Relaxed crystal structures

Ce3SiS2 (Immm), relaxed in r2SCAN+rVV10:
{"group": "Immm", "cell": {"a": 4.183, "b": 5.884, "c": 12.51}, "sites": [["Ce", "2a", 0, 0, 0], ["Ce", "4i", 0, 0, 0.3328], ["Si", "2d", 0.5, 0, 0.5], ["S", "4j", 0.5, 0, 0.166]]}

Pr3SiS2 (Immm), no spin, relaxed in r2SCAN+rVV10:
{"group": "Immm", "cell": {"a": 4.191, "b": 5.892, "c": 12.544}, "sites": [["Pr", "2a", 0, 0, 0], ["Pr", "4i", 0, 0, 0.3341], ["Si", "2d", 0.5, 0, 0.5], ["S", "4j", 0.5, 0, 0.1658]]}
